Relaxed surfaces of ZrTiSe4 (P2/m)

Miller indices refer to the conventional cell with roughly a = 6.4 Å, b = 3.7 Å, c = 6.7 Å, beta = 90.2°. A slab's termination, or an adsorbate's site, needn't be the most stable one. Unless it was free, the lattice is the bulk crystal's, which may come from another functional.

A (001) slab (12 Se, 3 Ti and 3 Zr atoms), relaxed in r2SCAN+rVV10:
18
Lattice="3.6746 0 0 0 6.3699 0 0 0 30.3599" pbc="T T F"
Se 1.837 1.145 7.489
Se 0 4.168 7.539
Zr 0 6.369 9.048
Ti 1.837 3.189 9.068
Se 0 2.198 10.573
Se 1.837 5.233 10.623
Se 1.837 1.135 13.612
Se 0 4.165 13.664
Ti 1.837 3.179 15.18
Zr 0 6.364 15.18
Se 0 2.194 16.696
Se 1.837 5.224 16.748
Se 1.837 1.125 19.737
Se 0 4.161 19.787
Ti 1.837 3.17 21.292
Zr 0 6.36 21.312
Se 0 2.191 22.821
Se 1.837 5.214 22.871
